Relaxed surfaces of Y2CS (P63/mmc)

Miller indices refer to the conventional cell with roughly a = 3.7 Å, c = 13.0 Å. A slab's termination, or an adsorbate's site, needn't be the most stable one. Unless it was free, the lattice is the bulk crystal's, which may come from another functional.

A (10-10) slab (8 C, 8 S and 16 Y atoms), relaxed in r2SCAN:
32
Lattice="3.7107 0 0 0 12.8961 0 0 0 29.2254" pbc="T T F"
S 1.855 9.672 7.757
Y 0 7.884 8.859
Y 0 11.46 8.859
C 1.855 6.644 9.967
C 1.855 12.7 9.967
Y 0 1.2 10.865
Y 0 5.248 10.865
S 0 9.672 10.953
S 1.855 3.224 11.639
Y 1.855 7.833 12.004
Y 1.855 11.511 12.004
C 0 0.001 13.038
C 0 6.448 13.038
Y 1.855 1.326 14.045
Y 1.855 5.122 14.045
S 1.855 9.672 14.208
S 0 3.224 15.017
Y 0 7.774 15.18
Y 0 11.57 15.18
C 1.855 -0.001 16.187
C 1.855 6.449 16.187
Y 0 1.385 17.222
Y 0 5.063 17.222
S 0 9.672 17.586
S 1.855 3.224 18.273
Y 1.855 7.648 18.36
Y 1.855 11.696 18.36
C 0 0.196 19.258
C 0 6.252 19.258
Y 1.855 1.436 20.367
Y 1.855 5.012 20.367
S 0 3.224 21.468

A (10-12) slab (8 C, 8 S and 16 Y atoms), relaxed in r2SCAN:
32
Lattice="3.7107 0 0 0 14.4089 0 0 0 27.0414" pbc="T T F"
Y 0 9.231 7.887
S 0 6.695 8.57
Y 1.855 4.482 9.003
C 1.855 9.843 9.139
C 0 2.997 9.42
Y 1.855 1.194 9.644
S 0 13.588 9.67
Y 1.855 7.887 10.579
Y 0 10.953 10.636
S 1.855 5.31 11.623
Y 0 3.135 11.784
C 1.855 1.464 12.117
C 0 8.663 12.067
Y 0 14.216 12.419
S 1.855 11.987 12.478
Y 0 6.512 13.455
Y 1.855 9.405 13.586
Y 1.855 1.702 14.622
S 0 3.931 14.564
C 0 0.044 14.924
C 1.855 7.254 14.975
Y 1.855 12.782 15.257
S 0 10.608 15.418
Y 1.855 4.965 16.405
Y 0 8.031 16.463
Y 0 0.314 17.398
S 1.855 2.329 17.371
C 1.855 12.921 17.622
C 0 6.074 17.902
Y 0 11.436 18.039
S 1.855 9.222 18.471
Y 1.855 6.686 19.155

A (20-21) slab (14 C, 14 S and 28 Y atoms), relaxed in r2SCAN with the first 25 atoms held:
56
Lattice="3.7107 0 0 1.8553 25.9916 0 0 0 28.6199" pbc="T T F"
Y 1.855 19.863 11.968
C 3.711 12.003 12.068
Y 1.855 4.142 12.168
Y 1.855 23.602 12.433
S 1.855 8.671 12.732
C 3.711 18.401 12.865
S 3.711 2.14 12.998
Y 1.855 13.2 13.296
Y 3.711 6.669 13.562
C 3.711 24.8 13.662
Y 1.855 16.939 13.762
Y 3.711 10.408 14.028
S 1.855 21.468 14.326
C 1.855 5.207 14.459
S 3.711 14.937 14.592
Y 3.711 0.006 14.891
Y 3.711 19.466 15.156
C 1.855 11.605 15.256
Y 3.711 3.744 15.356
Y 3.711 23.205 15.622
S 3.711 8.273 15.921
C 1.855 18.004 16.054
S 1.855 1.742 16.187
Y 3.711 12.803 16.485
Y 1.855 6.272 16.751
Y 3.711 11.149 7.9
S 1.855 22.273 7.996
C 1.855 12.117 8.939
Y 3.711 20.362 8.867
Y 3.711 23.936 9.329
S 3.711 8.97 9.425
C 1.855 18.935 9.797
Y 3.711 13.48 10.178
Y 1.855 7.009 10.488
Y 3.711 17.482 10.552
C 1.855 25.052 10.574
Y 1.855 10.699 10.894
S 1.855 15.308 11.095
S 3.711 21.865 11.144
C 3.711 5.709 11.369
Y 1.855 0.272 11.727
C 1.855 24.606 16.73
Y 3.711 16.558 16.934
Y 1.855 10.119 17.239
C 3.711 4.774 17.474
S 3.711 20.924 17.521
S 1.855 14.524 17.726
Y 3.711 25.649 17.973
C 3.711 11.333 18.301
Y 1.855 19.103 18.296
Y 1.855 3.311 18.432
C 3.711 17.443 19.11
S 3.711 1.421 19.275
Y 1.855 12.517 19.591
Y 1.855 16.121 20.004
S 3.711 14.109 20.866

A (10-11) slab (8 C, 8 S and 16 Y atoms), relaxed in r2SCAN with the first 15 atoms held:
32
Lattice="3.7107 0 0 1.8553 13.2905 0 0 0 28.8764" pbc="T T F"
S 3.711 1.056 11.872
C 3.711 10.959 12.132
S 1.855 7.572 12.391
Y 3.711 5.485 12.975
Y 1.855 12.001 13.495
C 1.855 3.926 13.691
Y 3.711 9.141 13.886
Y 3.711 2.366 14.406
S 1.855 0.279 14.99
C 1.855 10.182 15.25
S 3.711 6.795 15.51
Y 1.855 4.708 16.094
Y 3.711 11.224 16.613
C 3.711 3.149 16.809
Y 1.855 8.364 17.005
Y 3.711 10.695 7.933
S 3.711 8.307 9.131
C 1.855 11.529 9.096
Y 1.855 6.23 9.972
Y 3.711 12.673 10.507
C 3.711 4.815 10.696
Y 1.855 9.821 10.832
Y 1.855 3.221 11.376
Y 1.855 1.587 17.504
S 1.855 12.797 18.047
C 3.711 9.594 18.233
S 1.855 5.872 18.594
Y 3.711 3.96 19.173
Y 1.855 10.512 19.615
C 1.855 2.236 19.766
Y 3.711 0.761 20.502
S 3.711 12.012 21.104
